Relaxed structures: Fm-3m NaF(100) on R-3m RbPrSe2(0001)

10 cells of NaF(100) on 6 of RbPrSe2(0001), with [001] along [1-210]; the film is strained by +0.1% and −3.7% in the plane and +0.9% along its normal. The learned potential PET-MAD placed the film on the substrate, for up to three pairs of terminations. DFT then relaxed up to 6 Å on each side of the interface, with the rest of the substrate held and the rest of the film rigid, and the same atoms of each slab alone.

The interface (80 F, 80 Na, 18 Pr, 18 Rb and 36 Se atoms), relaxed in r2SCAN+rVV10:
232
Lattice="-8.7556 0 0 -2.1889 -11.3739 0 0 0 56" pbc="T T F"
Rb -8.785 -7.602 7.1
Rb -2.218 -3.811 7.1
Rb -4.407 -0.019 7.1
Se -6.573 -8.848 9.125
Se -8.761 -5.057 9.125
Se -2.195 -1.266 9.125
Se -2.192 -8.848 9.159
Se -4.381 -5.056 9.159
Se -6.569 -1.265 9.159
Pr -8.777 -10.121 10.79
Pr -4.362 -10.101 10.758
Pr -6.551 -6.309 10.758
Pr -2.21 -6.33 10.79
Pr -8.739 -2.518 10.758
Pr -4.399 -2.538 10.79
Se -8.756 -7.583 12.416
Se -4.378 -7.583 12.416
Se -6.567 -3.791 12.416
Se -2.189 -3.791 12.416
Se -4.378 0 12.416
Se 0 0 12.416
Rb -6.567 -8.846 14.755
Rb -2.189 -8.846 14.755
Rb -8.756 -5.055 14.755
Rb -4.378 -5.055 14.755
Rb -6.567 -1.264 14.755
Rb -2.189 -1.264 14.755
Se -8.756 -10.11 17.093
Se -4.378 -10.11 17.093
Se -6.567 -6.319 17.093
Se -2.189 -6.319 17.093
Se -8.756 -2.528 17.093
Se -4.378 -2.528 17.093
Pr -8.756 -7.583 18.716
Pr -4.378 -7.583 18.716
Pr -6.567 -3.791 18.716
Pr -2.189 -3.791 18.716
Pr -4.378 0 18.716
Pr 0 0 18.716
Se -6.567 -8.846 20.339
Se -2.189 -8.846 20.339
Se -8.756 -5.055 20.339
Se -4.378 -5.055 20.339
Se -6.567 -1.264 20.339
Se -2.189 -1.264 20.339
Rb -8.756 -10.11 22.677
Rb -4.378 -10.11 22.677
Rb -6.567 -6.319 22.677
Rb -2.189 -6.319 22.677
Rb -8.756 -2.528 22.677
Rb -4.378 -2.528 22.677
Se -2.188 -11.364 24.991
Se -8.775 -7.588 25.012
Se -4.375 -7.584 24.995
Se -6.558 -3.794 24.987
Se -2.195 -3.797 25.008
Se -4.378 -0.002 25
Pr -2.226 -8.858 26.642
Pr -6.553 -8.833 26.61
Pr -4.398 -5.074 26.627
Pr -8.733 -5.043 26.612
Pr -6.587 -1.277 26.604
Pr -2.165 -1.25 26.609
Se -8.785 -10.118 28.213
Se -6.554 -6.308 28.239
Se -8.723 -2.508 28.234
Se -4.388 -2.545 28.223
Se -4.39 -10.114 28.269
Se -2.203 -6.321 28.256
Rb -8.726 -7.6 30.185
Rb -2.156 -3.741 30.183
Rb -4.45 -0.039 30.171
Na -5.52 -4.506 32.549
Na -3.326 -11.33 32.62
Na -3.324 -6.811 32.637
Na -7.714 -2.239 32.556
F -7.713 -9.052 32.702
Na -5.489 -9.02 32.719
F -3.291 -4.499 32.73
F -1.181 -2.284 32.712
F -5.508 -2.192 32.749
F -9.905 -11.353 32.83
F -5.553 -11.332 32.772
Na -9.925 -9.118 32.825
F -3.323 -9.066 32.81
F -9.849 -6.805 32.753
F -5.5 -6.772 32.814
F -7.706 -4.515 32.806
Na -7.644 -6.747 32.919
Na -1.1 -4.547 32.939
Na -3.352 -2.227 32.89
Na -7.76 -11.325 32.956
Na -9.922 -11.361 35.103
F -7.71 -11.332 35.145
Na -5.511 -11.321 35.101
F -3.343 -11.342 35.065
F -9.882 -9.073 35.096
Na -7.7 -9.054 35.111
F -5.529 -9.055 35.069
Na -3.334 -9.066 35.07
Na -9.896 -6.806 35.109
F -7.703 -6.785 35.13
Na -5.49 -6.77 35.081
F -3.307 -6.788 35.063
Na -7.681 -4.488 35.098
F -5.507 -4.507 35.066
Na -3.339 -4.53 35.077
F -1.136 -4.519 35.132
Na -5.538 -2.259 35.074
F -7.714 -2.239 35.068
F -3.332 -2.238 35.107
Na -1.13 -2.223 35.069
F -9.901 -11.34 37.403
Na -7.709 -11.342 37.414
F -5.518 -11.333 37.401
Na -3.332 -11.338 37.392
Na -9.896 -9.068 37.402
F -7.705 -9.061 37.406
Na -5.517 -9.058 37.393
F -3.329 -9.064 37.387
F -9.893 -6.793 37.405
Na -7.702 -6.783 37.411
F -5.511 -6.786 37.394
Na -3.325 -6.79 37.39
F -7.702 -4.51 37.402
Na -5.514 -4.513 37.391
F -3.328 -4.518 37.395
Na -1.138 -4.511 37.407
Na -7.708 -2.239 37.393
F -5.52 -2.242 37.395
Na -3.33 -2.241 37.398
F -1.14 -2.235 37.392
Na -9.895 -11.338 39.704
F -7.706 -11.338 39.704
Na -5.517 -11.338 39.704
F -3.328 -11.338 39.704
F -9.895 -9.063 39.704
Na -7.706 -9.063 39.704
F -5.517 -9.063 39.704
Na -3.328 -9.063 39.704
Na -9.895 -6.788 39.704
F -7.706 -6.788 39.704
Na -5.517 -6.788 39.704
F -3.328 -6.788 39.704
Na -7.706 -4.514 39.704
F -5.517 -4.514 39.704
Na -3.328 -4.514 39.704
F -1.139 -4.514 39.704
F -7.706 -2.239 39.704
Na -5.517 -2.239 39.704
F -3.328 -2.239 39.704
Na -1.139 -2.239 39.704
F -9.895 -11.338 41.997
Na -7.706 -11.338 41.997
F -5.517 -11.338 41.997
Na -3.328 -11.338 41.997
Na -9.895 -9.063 41.997
F -7.706 -9.063 41.997
Na -5.517 -9.063 41.997
F -3.328 -9.063 41.997
F -9.895 -6.788 41.997
Na -7.706 -6.788 41.997
F -5.517 -6.788 41.997
Na -3.328 -6.788 41.997
F -7.706 -4.514 41.997
Na -5.517 -4.514 41.997
F -3.328 -4.514 41.997
Na -1.139 -4.514 41.997
Na -7.706 -2.239 41.997
F -5.517 -2.239 41.997
Na -3.328 -2.239 41.997
F -1.139 -2.239 41.997
Na -9.895 -11.338 44.29
F -7.706 -11.338 44.29
Na -5.517 -11.338 44.29
F -3.328 -11.338 44.29
F -9.895 -9.063 44.29
Na -7.706 -9.063 44.29
F -5.517 -9.063 44.29
Na -3.328 -9.063 44.29
Na -9.895 -6.788 44.29
F -7.706 -6.788 44.29
Na -5.517 -6.788 44.29
F -3.328 -6.788 44.29
Na -7.706 -4.514 44.29
F -5.517 -4.514 44.29
Na -3.328 -4.514 44.29
F -1.139 -4.514 44.29
F -7.706 -2.239 44.29
Na -5.517 -2.239 44.29
F -3.328 -2.239 44.29
Na -1.139 -2.239 44.29
F -9.888 -11.334 46.591
Na -7.701 -11.333 46.599
F -5.51 -11.334 46.591
Na -3.323 -11.333 46.599
Na -9.89 -9.059 46.599
F -7.699 -9.06 46.591
Na -5.512 -9.059 46.599
F -3.321 -9.06 46.591
F -9.888 -6.785 46.591
Na -7.701 -6.784 46.599
F -5.51 -6.785 46.591
Na -3.323 -6.784 46.599
F -7.699 -4.51 46.591
Na -5.512 -4.509 46.599
F -3.321 -4.51 46.591
Na -1.134 -4.509 46.599
Na -7.701 -2.234 46.599
F -5.51 -2.235 46.591
Na -3.323 -2.234 46.599
F -1.133 -2.235 46.591
Na -9.895 -11.339 48.886
F -7.705 -11.339 48.925
Na -5.517 -11.339 48.886
F -3.327 -11.339 48.925
F -9.894 -9.064 48.925
Na -7.706 -9.064 48.886
F -5.516 -9.064 48.925
Na -3.328 -9.064 48.886
Na -9.895 -6.789 48.886
F -7.705 -6.789 48.925
Na -5.517 -6.789 48.886
F -3.327 -6.789 48.925
Na -7.706 -4.514 48.886
F -5.516 -4.514 48.925
Na -3.328 -4.514 48.886
F -1.139 -4.514 48.925
F -7.705 -2.24 48.925
Na -5.517 -2.24 48.886
F -3.327 -2.24 48.925
Na -1.139 -2.24 48.886

The strained slab of Fm-3m NaF(100) alone (80 F and 80 Na atoms), relaxed in r2SCAN+rVV10:
160
Lattice="-8.7556 0 0 -2.1889 -11.3739 0 0 0 30.24" pbc="T T F"
F -9.9 -11.345 7.055
Na -7.712 -11.345 7.074
F -5.523 -11.345 7.056
Na -3.334 -11.344 7.072
Na -9.9 -9.069 7.072
F -7.712 -9.07 7.057
Na -5.522 -9.07 7.073
F -3.334 -9.07 7.056
F -9.901 -6.795 7.056
Na -7.712 -6.796 7.072
F -5.523 -6.796 7.058
Na -3.334 -6.795 7.073
F -7.711 -4.521 7.056
Na -5.522 -4.523 7.078
F -3.333 -4.521 7.057
Na -1.144 -4.521 7.072
Na -7.71 -2.247 7.069
F -5.521 -2.247 7.058
Na -3.332 -2.244 7.071
F -1.144 -2.246 7.056
Na -9.902 -11.344 9.368
F -7.713 -11.344 9.373
Na -5.524 -11.343 9.368
F -3.335 -11.344 9.372
F -9.901 -9.069 9.373
Na -7.712 -9.07 9.369
F -5.523 -9.07 9.373
Na -3.334 -9.069 9.369
Na -9.902 -6.794 9.368
F -7.712 -6.795 9.373
Na -5.524 -6.796 9.37
F -3.335 -6.794 9.373
Na -7.713 -4.52 9.369
F -5.523 -4.52 9.374
Na -3.335 -4.517 9.368
F -1.146 -4.52 9.372
F -7.712 -2.245 9.372
Na -5.524 -2.245 9.369
F -3.334 -2.244 9.373
Na -1.145 -2.244 9.368
F -9.901 -11.342 11.677
Na -7.712 -11.343 11.678
F -5.523 -11.342 11.677
Na -3.335 -11.343 11.678
Na -9.901 -9.066 11.678
F -7.712 -9.068 11.678
Na -5.523 -9.068 11.679
F -3.334 -9.068 11.677
F -9.901 -6.793 11.677
Na -7.712 -6.793 11.678
F -5.523 -6.793 11.678
Na -3.334 -6.793 11.677
F -7.712 -4.518 11.677
Na -5.523 -4.518 11.678
F -3.334 -4.518 11.677
Na -1.145 -4.519 11.678
Na -7.713 -2.242 11.678
F -5.523 -2.243 11.678
Na -3.334 -2.243 11.678
F -1.145 -2.244 11.677
Na -9.9 -11.342 13.982
F -7.711 -11.342 13.982
Na -5.522 -11.342 13.982
F -3.333 -11.342 13.982
F -9.9 -9.067 13.982
Na -7.711 -9.067 13.982
F -5.522 -9.067 13.982
Na -3.333 -9.067 13.982
Na -9.9 -6.792 13.982
F -7.711 -6.792 13.982
Na -5.522 -6.792 13.982
F -3.333 -6.792 13.982
Na -7.711 -4.518 13.982
F -5.522 -4.518 13.982
Na -3.333 -4.518 13.982
F -1.144 -4.518 13.982
F -7.711 -2.243 13.982
Na -5.522 -2.243 13.982
F -3.333 -2.243 13.982
Na -1.144 -2.243 13.982
F -9.9 -11.342 16.275
Na -7.711 -11.342 16.275
F -5.522 -11.342 16.275
Na -3.333 -11.342 16.275
Na -9.9 -9.067 16.275
F -7.711 -9.067 16.275
Na -5.522 -9.067 16.275
F -3.333 -9.067 16.275
F -9.9 -6.792 16.275
Na -7.711 -6.792 16.275
F -5.522 -6.792 16.275
Na -3.333 -6.792 16.275
F -7.711 -4.518 16.275
Na -5.522 -4.518 16.275
F -3.333 -4.518 16.275
Na -1.144 -4.518 16.275
Na -7.711 -2.243 16.275
F -5.522 -2.243 16.275
Na -3.333 -2.243 16.275
F -1.144 -2.243 16.275
Na -9.9 -11.342 18.568
F -7.711 -11.342 18.568
Na -5.522 -11.342 18.568
F -3.333 -11.342 18.568
F -9.9 -9.067 18.568
Na -7.711 -9.067 18.568
F -5.522 -9.067 18.568
Na -3.333 -9.067 18.568
Na -9.9 -6.792 18.568
F -7.711 -6.792 18.568
Na -5.522 -6.792 18.568
F -3.333 -6.792 18.568
Na -7.711 -4.518 18.568
F -5.522 -4.518 18.568
Na -3.333 -4.518 18.568
F -1.144 -4.518 18.568
F -7.711 -2.243 18.568
Na -5.522 -2.243 18.568
F -3.333 -2.243 18.568
Na -1.144 -2.243 18.568
F -9.893 -11.338 20.869
Na -7.706 -11.337 20.876
F -5.515 -11.338 20.869
Na -3.328 -11.337 20.876
Na -9.895 -9.062 20.876
F -7.704 -9.063 20.869
Na -5.517 -9.062 20.876
F -3.326 -9.063 20.869
F -9.893 -6.789 20.869
Na -7.706 -6.788 20.876
F -5.515 -6.789 20.869
Na -3.328 -6.788 20.876
F -7.704 -4.514 20.869
Na -5.517 -4.513 20.876
F -3.326 -4.514 20.869
Na -1.139 -4.513 20.876
Na -7.706 -2.238 20.876
F -5.515 -2.239 20.869
Na -3.328 -2.238 20.876
F -1.138 -2.239 20.869
Na -9.9 -11.343 23.163
F -7.71 -11.343 23.202
Na -5.522 -11.343 23.163
F -3.332 -11.343 23.202
F -9.899 -9.068 23.202
Na -7.711 -9.068 23.163
F -5.521 -9.068 23.202
Na -3.333 -9.068 23.163
Na -9.9 -6.793 23.163
F -7.71 -6.793 23.202
Na -5.522 -6.793 23.163
F -3.332 -6.793 23.202
Na -7.711 -4.518 23.163
F -5.521 -4.518 23.202
Na -3.333 -4.518 23.163
F -1.143 -4.518 23.202
F -7.71 -2.244 23.202
Na -5.522 -2.244 23.163
F -3.332 -2.244 23.202
Na -1.144 -2.244 23.163
